Relaxed structures from a DFT study of interstitial H in amorphous In-Ga-Zn oxide (In:Ga:Zn = 3:1:2)

They can include metastable forms and reference structures, such as a clean host or a free molecule. Learned potentials proposed many of the starting structures, and made any amorphous part.

A periodic cell (Ga12HIn36O96Zn24, charge -1), relaxed in r2SCAN:
169
Lattice="13.0138 0 0 0 13.0138 0 0 0 13.0138" pbc="T T T"
O 2.151 0.77 0.059
In 8.597 4.333 0.273
O 3.344 3.187 0.376
In 5.324 4.238 0.447
O 10.811 0.047 0.502
O 1.978 8.113 0.537
O 4.678 9.623 0.475
O 7.591 12.96 0.498
O 4.656 12.881 0.567
Zn 10.299 9.058 0.728
In 1.379 10.036 0.912
O 6.963 3.095 1.278
O 12.435 5.056 1.339
In 1.073 6.392 1.26
Zn 12.106 11.817 1.312
Ga 9.237 12.566 1.27
Zn 10.797 6.094 1.449
O 9.547 10.736 1.361
Ga 12.335 3.239 1.745
O 7.35 8.328 1.723
Zn 2.832 12.945 1.653
O 4.638 7.141 1.755
O 12.489 9.978 1.939
Zn 6.126 12.732 1.883
O 9.086 5.249 2.132
O 10.316 7.787 2.286
In 5.402 9.014 2.258
O 2.562 11.138 2.272
In 2.686 3.278 2.356
Zn 8.172 10.051 2.402
O 2.404 5.34 2.491
O 0.767 2.559 2.582
O 4.783 4.268 2.611
O 10.825 2.769 2.686
O 6.42 10.946 2.672
O 12.64 12.809 2.91
O 9.241 0.171 3.016
O 3.195 1.281 2.993
O 0.376 7.11 3.111
Ga 4.628 6.056 3.224
In 8.336 7.175 3.177
In 6.258 3.008 3.334
In 12.04 8.595 3.428
O 6.155 0.851 3.467
In 11.082 0.949 3.696
Zn 1.168 1.087 3.893
In 9.676 4.102 3.854
O 6.321 6.507 3.973
O 4.541 9.342 4.119
O 8.172 9.225 4.196
In 2.818 10.725 4.323
O 8.001 2.988 4.357
In 1.586 6.04 4.395
Zn 12.861 11.519 4.398
O 0.689 9.727 4.495
In 8.047 0.793 4.653
O 8.894 5.925 4.744
O 3.629 6.512 4.719
In 4.334 0.833 4.763
In 6.34 10.588 4.775
O 11.396 4.737 4.957
O 1.578 12.309 5.007
O 1.477 4.148 5.124
O 12.584 1.48 5.163
O 4.98 2.803 5.236
O 10.923 8.377 5.192
O 11.089 11.702 5.209
O 4.574 11.815 5.295
In 9.669 10.156 5.419
O 8.008 11.675 5.488
O 9.845 1.52 5.617
O 2.501 1.624 5.573
Zn 7.094 5.883 5.609
Zn 3.123 3.447 5.901
In 4.368 8.093 5.874
In 12.693 3.413 5.954
In 10.459 6.357 6.014
O 1.082 7.236 6.142
Ga 0.984 9.079 6.178
O 2.82 9.633 6.285
O 6.875 0.899 6.396
O 6.038 9.416 6.531
In 11.201 0.284 6.696
Ga 1.656 0.396 6.661
O 6.511 4.619 6.945
In 6.119 2.616 7.136
O 7.827 6.915 7.134
Zn 9.666 2.715 7.275
O 9.772 4.684 7.313
O 9.2 9.496 7.363
In 4.2 11.132 7.428
O 0.067 12.75 7.384
Ga 7.507 8.655 7.464
O 12.816 9.494 7.509
In 7.643 12.322 7.497
O 3.413 4.291 7.564
O 0.016 4.678 7.648
Ga 0.354 6.501 7.647
O 11.548 6.902 7.74
O 4.576 7.233 7.74
O 3.068 12.81 7.676
O 11.6 2.187 7.783
Zn 4.918 5.371 7.913
O 9.61 12.569 7.92
Zn 10.974 8.766 8.067
O 1.465 1.994 8.23
In 7.956 5.171 8.493
O 5.92 11.826 8.469
O 8.152 2.827 8.6
In 0.171 11.166 8.637
O 5.051 1.921 8.769
In 1.821 4.14 8.89
Zn 3.138 1.291 9.009
In 11.091 4.953 8.999
O 1.626 6.499 9.014
Zn 3.21 7.647 8.963
O 3.76 9.798 9.005
Ga 12.856 1.975 9.195
O 7.136 8.992 9.245
O 6.022 4.94 9.592
Zn 5.457 0.186 9.846
O 9.261 6.035 9.806
O 1.762 11.467 9.815
Zn 10.043 12.261 9.772
O 10.635 8.747 9.981
O 11.668 11.292 9.966
O 0.148 3.572 10.137
H 10.614 3.644 10.136
Ga 8.508 2.012 10.24
Zn 5.048 3.287 10.177
O 10.109 1.106 10.313
In 5.392 9.376 10.269
O 3.123 3.512 10.399
O 12.112 6.131 10.505
O 0.788 8.961 10.514
In 8.728 9.36 10.459
Ga 2.419 9.869 10.529
O 7.179 0.736 10.614
O 12.937 0.778 10.616
O 3.649 0.539 10.784
Zn 0.816 7.059 10.825
O 3.394 8.237 10.851
O 8.931 11.276 11.01
Zn 5.913 6.032 11.108
In 10.364 7.009 11.311
In 12.09 9.837 11.347
O 5.676 11.207 11.304
In 1.486 12.641 11.504
O 5.928 7.884 11.652
Zn 7.397 12.116 11.684
In 11.343 1.205 11.922
In 12.341 4.533 11.9
O 5.395 2.523 12.01
O 8.57 2.751 11.953
Zn 2.689 4.483 11.962
O 1.18 5.651 12.237
O 2.723 10.837 12.172
O 4.266 5.639 12.256
O 8.914 8.297 12.259
Ga 3.77 1.533 12.401
O 10.363 5.354 12.643
O 11.659 8.273 12.623
Zn 7.064 1.736 12.727
O 0.115 11.29 12.658
Ga 4.458 11.251 12.701
O 6.982 5.555 12.779
In 3.942 7.679 12.82
O 12.109 2.774 12.969
Zn 7.31 7.517 12.991

A periodic cell (Ga12HIn36O96Zn24, charge -1), relaxed in HSE06:
169
Lattice="13.0138 0 0 0 13.0138 0 0 0 13.0138" pbc="T T T"
In 8.564 4.346 0.284
O 3.278 3.35 0.37
In 5.294 4.266 0.441
O 10.821 0.032 0.491
O 4.7 9.565 0.5
O 7.616 12.981 0.51
O 1.989 8.123 0.593
Zn 10.251 9.052 0.708
O 4.73 12.693 0.699
In 1.404 10.055 0.93
O 6.913 3.11 1.264
O 12.421 5.079 1.332
In 1.061 6.409 1.297
Zn 12.105 11.803 1.314
Ga 9.251 12.577 1.278
Zn 10.773 6.096 1.437
O 9.555 10.745 1.376
Zn 2.967 0.003 1.527
Ga 12.319 3.267 1.741
O 7.378 8.31 1.74
O 4.66 7.118 1.765
Zn 6.19 12.676 1.929
O 12.529 9.988 1.974
O 9.083 5.24 2.144
In 2.671 3.296 2.34
O 10.321 7.793 2.28
In 5.438 8.98 2.277
O 2.534 11.205 2.256
Zn 8.212 10.029 2.442
O 2.375 5.34 2.51
O 0.753 2.589 2.564
O 4.776 4.259 2.623
O 10.826 2.787 2.696
O 6.464 10.891 2.718
O 12.597 12.825 2.913
O 9.257 0.184 3.025
O 3.157 1.308 2.969
Ga 4.673 6.044 3.236
O 0.369 7.081 3.155
In 8.357 7.164 3.194
In 6.252 2.985 3.309
In 12.053 8.582 3.417
O 6.163 0.846 3.492
In 11.081 0.985 3.71
Zn 1.139 1.059 3.808
In 9.67 4.099 3.861
O 6.365 6.471 3.967
O 4.54 9.338 4.109
O 8.203 9.193 4.223
O 7.997 2.983 4.319
In 2.819 10.718 4.278
In 1.622 6.036 4.412
Zn 12.833 11.485 4.355
O 0.699 9.708 4.502
In 4.294 0.828 4.707
In 8.066 0.8 4.653
O 3.66 6.514 4.716
O 8.934 5.935 4.765
In 6.337 10.589 4.792
O 1.566 12.293 4.921
O 11.407 4.682 4.965
O 12.607 1.477 5.164
O 4.958 2.767 5.237
O 1.498 4.172 5.193
O 10.955 8.346 5.178
O 11.086 11.654 5.234
O 4.568 11.823 5.268
In 9.679 10.121 5.432
O 8 11.661 5.502
O 9.872 1.515 5.607
O 2.504 1.594 5.592
Zn 7.122 5.864 5.619
In 4.344 8.111 5.868
Zn 3.103 3.407 5.988
In 12.723 3.388 5.971
In 10.545 6.329 5.978
O 1.122 7.219 6.174
Ga 0.992 9.065 6.181
O 2.824 9.641 6.259
O 6.999 0.95 6.431
Ga 1.623 0.302 6.549
O 6.019 9.42 6.53
In 11.188 0.257 6.692
O 6.503 4.579 6.937
In 6.085 2.598 7.093
O 7.682 6.893 7.19
Zn 9.689 2.712 7.323
O 9.766 4.7 7.3
O 9.211 9.421 7.339
O 0.059 12.716 7.343
In 4.217 11.104 7.41
Ga 7.493 8.65 7.469
O 12.845 9.498 7.519
In 7.654 12.326 7.493
O 2.988 12.705 7.611
O 3.431 4.228 7.685
O 0.022 4.626 7.683
Ga 0.401 6.433 7.655
O 11.596 6.874 7.719
O 4.5 7.222 7.71
O 11.598 2.139 7.805
Zn 4.928 5.389 7.874
O 9.614 12.55 7.93
Zn 11.007 8.738 8.068
O 1.457 2.007 8.276
O 5.908 11.88 8.427
In 7.945 5.15 8.49
In 0.181 11.176 8.634
O 5.031 1.925 8.725
O 8.189 2.859 8.656
Zn 3.13 1.177 8.88
In 1.828 4.063 8.971
In 11.051 4.996 8.986
Zn 3.202 7.633 8.998
O 3.778 9.803 9.011
O 1.638 6.438 9.052
Ga 12.848 1.978 9.223
O 7.145 9.068 9.232
O 6.005 4.966 9.579
O 9.247 6.038 9.791
O 1.748 11.454 9.833
Zn 10.062 12.284 9.789
Zn 5.453 0.203 9.857
O 10.628 8.746 9.972
O 11.677 11.278 9.955
Zn 5.071 3.305 10.108
H 10.689 3.646 10.105
O 0.191 3.548 10.211
Ga 8.506 2.028 10.287
In 5.402 9.386 10.269
O 10.098 1.117 10.377
In 8.74 9.386 10.442
O 12.077 6.131 10.502
O 0.798 8.966 10.514
Ga 2.432 9.873 10.538
O 12.941 0.763 10.631
O 3.099 3.375 10.607
O 3.624 0.561 10.686
O 7.149 0.772 10.662
Zn 0.767 7.073 10.808
O 3.404 8.252 10.864
O 8.914 11.292 10.989
Zn 5.938 6.049 11.108
In 10.341 7.023 11.3
In 12.114 9.851 11.341
O 5.691 11.184 11.315
In 1.526 12.635 11.508
O 5.947 7.902 11.624
Zn 7.397 12.13 11.706
In 11.379 1.197 11.943
In 12.304 4.551 11.899
Ga 3.508 1.929 12.024
O 5.332 2.606 11.977
O 8.511 2.785 11.976
Zn 2.66 4.656 11.99
O 4.277 5.699 12.232
O 8.899 8.311 12.23
O 2.756 10.833 12.175
O 1.112 5.718 12.255
O 10.326 5.376 12.634
O 11.631 8.313 12.599
Zn 6.978 1.749 12.71
Ga 4.498 11.195 12.732
O 0.151 11.29 12.666
O 6.965 5.57 12.795
In 3.94 7.698 12.837
O 2.218 0.885 12.957
O 12.061 2.805 12.97
Zn 7.298 7.541 12.989

A periodic cell (Ga12HIn36O96Zn24, charge -1), relaxed in r2SCAN:
169
Lattice="13.0138 0 0 0 13.0138 0 0 0 13.0138" pbc="T T T"
O 12.268 2.785 0.033
O 2.141 0.774 0.075
O 10.774 0.072 0.377
O 3.34 3.19 0.354
In 5.345 4.263 0.405
In 8.628 4.324 0.356
O 4.706 9.68 0.473
O 4.637 12.925 0.526
O 7.562 12.918 0.453
O 1.968 8.138 0.575
Zn 10.206 9.059 0.694
In 1.367 10.066 0.941
O 6.978 3.112 1.237
Zn 12.051 11.878 1.217
Ga 9.229 12.582 1.176
In 1.087 6.413 1.306
O 9.555 10.753 1.344
O 12.42 5.107 1.376
Zn 10.787 6.147 1.522
O 7.393 8.352 1.743
Zn 2.834 12.94 1.662
Ga 12.374 3.277 1.809
O 4.649 7.206 1.79
Zn 6.125 12.703 1.81
O 12.555 10.149 2.139
O 9.078 5.294 2.196
In 2.74 3.285 2.339
O 10.307 7.847 2.314
In 5.446 9.074 2.254
O 2.607 11.125 2.27
O 4.806 4.347 2.526
O 2.395 5.343 2.538
Zn 8.216 10.102 2.459
O 0.804 2.684 2.694
O 10.826 2.82 2.687
O 6.446 10.978 2.71
O 12.647 12.912 2.781
O 9.216 0.188 2.917
O 3.162 1.277 3.01
O 0.332 7.091 3.145
Ga 4.644 6.097 3.239
In 8.326 7.214 3.246
O 6.125 0.921 3.283
In 6.256 3.067 3.268
In 12.025 8.604 3.47
In 11.055 0.948 3.625
Zn 1.143 1.069 3.812
In 9.666 4.107 3.88
O 6.332 6.502 4.038
O 4.59 9.316 4.129
Zn 12.858 11.415 4.084
O 8.177 9.261 4.241
In 2.837 10.659 4.317
O 7.972 2.995 4.351
In 1.579 6.053 4.426
In 7.96 0.778 4.509
O 0.753 9.662 4.508
In 4.43 0.812 4.728
O 3.626 6.516 4.734
O 8.893 5.932 4.803
In 6.346 10.619 4.825
O 1.542 12.266 4.855
O 4.895 2.939 5.021
O 12.592 1.452 5.112
O 11.334 4.666 5.1
O 11.15 11.641 5.086
O 10.914 8.365 5.234
O 1.418 4.208 5.276
O 4.51 11.757 5.283
O 9.829 1.41 5.444
In 9.669 10.205 5.48
O 8.014 11.756 5.481
O 2.591 1.564 5.657
Zn 3.107 3.452 5.745
Zn 7.101 5.835 5.67
In 4.389 8.098 5.884
O 6.338 0.774 5.988
In 12.69 3.34 6.031
In 10.445 6.366 6.066
O 1.065 7.215 6.181
Ga 1.018 9.066 6.205
O 2.844 9.61 6.315
Ga 1.684 0.201 6.476
In 11.226 0.215 6.58
O 6.053 9.426 6.572
In 5.887 2.592 6.932
Zn 9.696 2.706 6.968
O 6.584 4.541 7.001
O 7.819 6.882 7.232
O 3.604 4.202 7.433
O 9.228 9.42 7.374
In 7.635 12.711 7.406
O 0.102 12.811 7.36
O 9.728 4.579 7.45
Ga 7.515 8.654 7.5
O 12.851 9.502 7.531
In 4.291 11.166 7.451
O 7.967 1.947 7.631
O 11.573 2.174 7.655
Ga 0.358 6.497 7.696
O 2.949 12.705 7.705
O 0.063 4.652 7.796
O 11.547 6.869 7.782
O 4.574 7.239 7.752
O 9.662 12.442 7.784
Zn 4.995 5.403 7.892
Zn 11.02 8.788 8.057
O 5.993 11.995 8.437
O 1.369 2.175 8.532
H 7.961 2.314 8.556
In 7.949 5.182 8.603
In 0.194 11.221 8.609
O 4.98 1.939 8.706
In 1.998 4.195 8.712
Zn 3.037 1.209 8.983
In 11.135 4.932 9.032
O 1.681 6.493 9.018
Zn 3.235 7.707 8.985
O 3.788 9.853 9.037
Ga 12.658 1.981 9.232
O 7.146 8.954 9.289
O 5.999 4.983 9.611
Zn 10.062 12.364 9.686
Zn 5.486 0.297 9.855
O 9.387 5.795 9.94
O 11.625 11.254 9.869
O 1.707 11.504 9.886
O 10.634 8.707 9.968
Zn 5.024 3.279 10.141
O 10.046 1.202 10.202
O 11.959 3.415 10.253
In 5.407 9.378 10.314
O 3.103 3.713 10.361
In 8.768 9.449 10.423
Ga 8.523 2.261 10.452
O 0.806 8.953 10.518
O 12.153 6.125 10.552
Ga 2.415 9.914 10.555
O 12.825 0.819 10.674
O 3.657 0.604 10.771
O 7.16 0.889 10.758
Zn 0.855 7.061 10.846
O 3.402 8.278 10.877
O 8.949 11.364 10.944
Zn 5.885 6.065 11.13
In 10.388 7.039 11.331
In 12.092 9.853 11.298
O 5.667 11.237 11.279
Zn 7.391 12.152 11.61
In 1.361 12.692 11.55
O 5.924 7.898 11.708
In 11.157 1.476 11.914
O 5.396 2.583 11.996
Zn 2.707 4.534 12.001
In 12.293 4.608 12.062
O 8.901 8.327 12.214
O 2.697 10.866 12.2
O 8.972 2.563 12.297
O 1.175 5.661 12.275
O 4.265 5.698 12.303
Ga 3.784 1.518 12.418
O 11.648 8.344 12.648
Zn 7.086 1.732 12.738
O 10.351 5.42 12.711
O 0.087 11.246 12.661
Ga 4.439 11.29 12.667
O 7.037 5.548 12.755
In 3.944 7.737 12.86
Zn 7.334 7.519 13.011

A periodic cell (Ga12HIn36O96Zn24, charge -1), relaxed in HSE06:
169
Lattice="13.0138 0 0 0 13.0138 0 0 0 13.0138" pbc="T T T"
O 2.163 0.755 0.038
O 12.209 2.819 0.021
Zn 7.321 7.53 0
O 10.772 0.068 0.383
O 3.347 3.171 0.358
In 5.336 4.255 0.413
In 8.614 4.345 0.36
O 4.679 9.674 0.503
O 4.641 12.907 0.528
O 7.572 12.936 0.452
O 1.963 8.126 0.586
Zn 10.193 9.059 0.698
In 1.372 10.053 0.951
O 6.97 3.124 1.236
Zn 12.034 11.852 1.236
Ga 9.227 12.585 1.182
In 1.092 6.397 1.312
O 12.409 5.12 1.377
O 9.549 10.76 1.355
Zn 10.773 6.15 1.514
Zn 2.856 12.939 1.646
Ga 12.36 3.294 1.796
O 4.651 7.213 1.807
O 7.386 8.341 1.76
Zn 6.138 12.697 1.805
O 12.563 10.115 2.134
O 9.076 5.293 2.204
In 2.725 3.267 2.326
O 10.311 7.849 2.317
In 5.445 9.072 2.264
O 2.587 11.127 2.277
O 4.812 4.347 2.533
O 2.371 5.304 2.528
Zn 8.208 10.094 2.463
O 0.794 2.647 2.629
O 10.83 2.836 2.699
O 6.445 10.97 2.724
O 12.601 12.89 2.806
O 9.224 0.2 2.918
O 3.146 1.274 3.016
Ga 4.698 6.097 3.247
O 0.364 7.081 3.155
O 6.123 0.921 3.279
In 6.252 3.054 3.26
In 8.334 7.214 3.261
In 12.05 8.582 3.462
In 11.05 0.977 3.628
Zn 1.119 1.055 3.789
In 9.652 4.11 3.878
O 6.374 6.471 4.046
O 4.594 9.328 4.133
Zn 12.843 11.41 4.117
O 8.191 9.249 4.239
O 7.976 2.984 4.322
In 2.838 10.664 4.318
In 1.617 6.038 4.421
In 7.968 0.775 4.499
O 0.754 9.666 4.514
In 4.433 0.811 4.72
O 3.647 6.538 4.71
O 8.922 5.945 4.82
In 6.343 10.617 4.834
O 1.546 12.267 4.84
O 4.903 2.92 5.021
O 12.595 1.458 5.104
O 11.332 4.631 5.091
O 11.141 11.596 5.129
O 1.421 4.183 5.232
O 10.94 8.335 5.212
O 4.509 11.761 5.291
O 9.836 1.394 5.441
In 9.669 10.165 5.475
O 8.014 11.738 5.473
O 2.626 1.541 5.691
Zn 7.137 5.832 5.707
Zn 3.106 3.431 5.779
In 4.373 8.114 5.888
O 6.362 0.763 5.963
In 12.703 3.334 6.023
In 10.509 6.341 6.037
O 1.083 7.21 6.171
Ga 1.02 9.061 6.203
O 2.841 9.616 6.306
Ga 1.687 0.18 6.464
In 11.219 0.196 6.576
O 6.058 9.415 6.564
In 5.923 2.571 6.903
Zn 9.723 2.696 6.998
O 6.588 4.507 7.011
O 7.723 6.847 7.311
O 9.226 9.36 7.341
O 0.098 12.774 7.324
O 3.554 4.276 7.425
O 9.75 4.584 7.449
In 7.652 12.696 7.38
Ga 7.501 8.628 7.519
O 12.871 9.499 7.543
In 4.298 11.181 7.465
O 7.984 1.915 7.607
O 11.592 2.15 7.648
Ga 0.384 6.485 7.681
O 4.538 7.243 7.736
O 2.919 12.671 7.717
O 0.082 4.648 7.772
O 11.574 6.86 7.758
O 9.664 12.442 7.792
Zn 5.01 5.409 7.88
Zn 11.024 8.768 8.058
O 5.996 12.037 8.409
H 7.955 2.293 8.515
O 1.362 2.176 8.56
In 7.953 5.102 8.646
In 0.196 11.224 8.606
O 4.969 1.979 8.659
In 1.99 4.189 8.723
Zn 3.029 1.191 8.976
In 11.133 4.971 9.027
O 1.668 6.493 9.027
Zn 3.23 7.7 8.999
O 3.799 9.877 9.053
Ga 12.648 2.005 9.25
O 7.147 9.022 9.292
O 5.978 5.003 9.617
Zn 10.069 12.388 9.7
Zn 5.523 0.372 9.814
O 9.398 5.839 9.915
O 11.65 11.277 9.885
O 1.677 11.511 9.912
O 10.621 8.732 9.963
Zn 5.004 3.297 10.125
O 10.049 1.233 10.22
O 11.972 3.465 10.226
In 5.405 9.376 10.324
Ga 8.538 2.337 10.425
O 3.088 3.736 10.367
In 8.766 9.468 10.433
O 0.817 8.959 10.534
O 12.134 6.149 10.561
Ga 2.42 9.926 10.562
O 3.717 0.625 10.742
O 7.179 0.924 10.747
O 12.812 0.854 10.704
Zn 0.844 7.059 10.847
O 3.413 8.291 10.882
O 8.94 11.377 10.932
Zn 5.868 6.059 11.154
In 10.373 7.06 11.323
In 12.104 9.856 11.285
O 5.69 11.195 11.315
Zn 7.384 12.181 11.594
In 1.304 12.677 11.572
O 5.91 7.9 11.711
In 11.132 1.475 11.934
O 5.393 2.601 11.992
Zn 2.703 4.533 12.02
In 12.264 4.629 12.052
O 8.885 8.337 12.204
O 2.699 10.863 12.204
O 8.961 2.608 12.288
O 1.153 5.648 12.284
O 4.254 5.702 12.341
Ga 3.796 1.513 12.39
O 11.62 8.373 12.622
Zn 7.102 1.755 12.713
O 10.331 5.444 12.706
O 0.088 11.231 12.681
Ga 4.44 11.276 12.669
O 7.024 5.552 12.771
In 3.94 7.742 12.872

A periodic cell (Ga12HIn36O96Zn24, charge -1), relaxed in r2SCAN:
169
Lattice="13.0138 0 0 0 13.0138 0 0 0 13.0138" pbc="T T T"
O 2.192 0.767 0.004
Zn 7.393 7.47 0.039
O 12.245 2.787 0.061
In 5.452 4.25 0.345
O 10.739 0.081 0.372
In 8.678 4.266 0.449
O 4.826 9.715 0.374
O 7.567 12.911 0.396
O 3.516 3.115 0.514
O 1.926 8.076 0.492
O 4.653 12.948 0.484
Zn 10.243 9.062 0.742
In 1.302 9.962 1.004
O 7.013 2.993 1.169
Ga 9.202 12.651 1.205
In 1.204 6.316 1.34
Zn 11.838 11.734 1.29
O 12.453 5.121 1.419
O 9.648 10.811 1.389
Zn 10.806 6.147 1.549
Zn 2.837 12.857 1.595
Ga 12.404 3.283 1.827
O 7.406 8.369 1.777
Zn 6.146 12.797 1.785
O 4.483 7.417 1.87
O 9.091 5.325 2.222
In 5.464 9.19 2.218
O 12.528 10.083 2.235
O 2.603 11.041 2.244
O 5.368 4.794 2.372
O 10.326 7.85 2.361
Zn 8.259 10.161 2.462
In 2.868 3.154 2.553
O 2.54 5.253 2.575
O 0.852 2.658 2.655
O 10.861 2.845 2.743
O 6.499 11.055 2.666
O 12.524 12.855 2.775
O 9.145 0.264 2.935
O 2.999 1.016 3.081
In 6.231 3.125 3.176
Ga 4.636 6.214 3.235
O 0.44 7.075 3.154
O 6.094 0.961 3.298
In 8.327 7.316 3.335
Zn 1.01 0.949 3.631
In 12.058 8.508 3.562
In 10.998 0.955 3.667
In 9.667 4.141 3.902
O 4.633 9.433 4.105
Zn 12.808 11.353 4.102
O 4.321 3.084 4.24
O 7.931 3.078 4.294
O 6.205 6.875 4.306
O 8.214 9.377 4.263
In 2.84 10.688 4.318
In 7.895 0.924 4.542
In 1.608 5.974 4.456
O 0.764 9.638 4.559
O 3.603 6.519 4.741
In 4.422 0.906 4.755
O 8.827 5.942 4.801
In 6.334 10.699 4.791
O 1.482 12.27 4.811
O 12.592 1.448 5.114
O 11.101 11.685 5.069
O 11.28 4.715 5.165
O 1.357 4.129 5.284
O 10.877 8.356 5.29
O 4.512 11.829 5.305
O 9.774 1.476 5.497
O 7.926 11.903 5.458
In 9.675 10.255 5.555
Zn 7.051 5.791 5.683
Zn 3.094 3.438 5.773
In 4.599 8.044 5.761
O 6.249 1.147 6.035
O 2.809 1.514 6.019
In 12.607 3.343 6.054
In 10.321 6.387 6.163
O 1.071 7.143 6.199
Ga 1.123 8.988 6.222
O 2.938 9.549 6.269
Ga 1.599 0.21 6.403
In 11.163 0.23 6.606
O 6.1 9.496 6.561
O 6.554 4.49 6.994
Zn 9.583 2.712 7.09
O 7.892 6.915 7.178
O 0.03 12.832 7.338
O 3.52 4.212 7.449
O 9.265 9.403 7.419
In 4.242 11.074 7.372
In 7.617 12.731 7.375
O 9.676 4.603 7.5
Ga 7.531 8.676 7.481
In 5.945 2.495 7.633
O 12.975 9.486 7.552
O 11.495 2.174 7.685
Ga 0.414 6.409 7.728
O 4.603 7.28 7.706
O 2.584 12.308 7.71
O 9.648 12.278 7.728
Zn 4.939 5.407 7.841
O 11.599 6.84 7.795
O 0.088 4.57 7.879
O 8.08 1.734 7.982
Zn 11.131 8.787 8.069
O 5.878 12.087 8.301
In 0.427 11.236 8.533
In 7.89 5.291 8.621
O 1.252 2.007 8.776
In 1.99 3.993 8.791
Zn 3.249 7.698 8.953
In 11.09 5.017 9.071
O 1.716 6.48 9.059
O 3.748 9.934 9.098
Zn 2.492 0.551 9.255
Ga 12.467 1.967 9.325
O 7.108 8.96 9.265
O 5.919 5.112 9.566
Zn 10.174 12.174 9.615
Ga 8.442 1.728 9.828
O 11.82 11.24 9.797
O 8.258 3.554 9.931
O 9.384 6.059 9.877
Zn 5.036 3.218 10.04
O 10.689 8.721 9.974
Zn 5.443 13.004 9.951
O 10.079 1.033 10.115
O 1.69 11.714 10.076
O 11.764 3.431 10.297
In 5.386 9.332 10.341
O 3.156 3.659 10.431
In 8.763 9.317 10.395
O 0.878 8.987 10.511
O 3.811 0.703 10.65
O 12.204 6.137 10.599
Ga 2.442 9.987 10.607
O 7.143 0.729 10.671
H 8.674 3.856 10.749
O 12.635 0.876 10.826
Zn 0.938 7.052 10.872
O 3.455 8.292 10.875
O 8.973 11.255 10.864
Zn 5.894 6.083 11.136
In 12.114 9.819 11.245
O 5.641 11.277 11.21
In 10.445 7.053 11.397
Zn 7.472 12.036 11.644
O 5.99 7.899 11.743
In 1 12.696 11.786
O 5.455 2.582 11.893
In 10.929 1.596 11.967
Zn 2.795 4.466 12.099
In 12.319 4.6 12.089
O 9.046 2.563 12.333
O 1.235 5.577 12.295
O 4.297 5.71 12.346
O 8.939 8.341 12.264
O 2.663 10.843 12.281
Ga 3.851 1.52 12.386
Zn 7.21 1.764 12.555
Ga 4.416 11.312 12.643
O 10.376 5.409 12.731
O 7.144 5.518 12.693
O 11.682 8.371 12.671
O 12.989 11.146 12.767
In 3.963 7.755 12.87
